Relaxed surfaces of Sn3Se4 (R-3m)

Miller indices refer to the conventional cell with roughly a = 4.0 Å, c = 39.4 Å. A slab's termination, or an adsorbate's site, needn't be the most stable one. Unless it was free, the lattice is the bulk crystal's, which may come from another functional.

A (0001) slab (4 Se and 3 Sn atoms), relaxed in r2SCAN+rVV10:
7
Lattice="4.0611 0 0 -2.0305 3.517 0 0 0 24.3618" pbc="T T F"
Se 0 0 7.116
Sn 0 2.345 8.561
Se 2.031 1.172 10.515
Sn 0 0 12.181
Se 0 2.345 13.847
Sn 2.031 1.172 15.801
Se 0 0 17.246
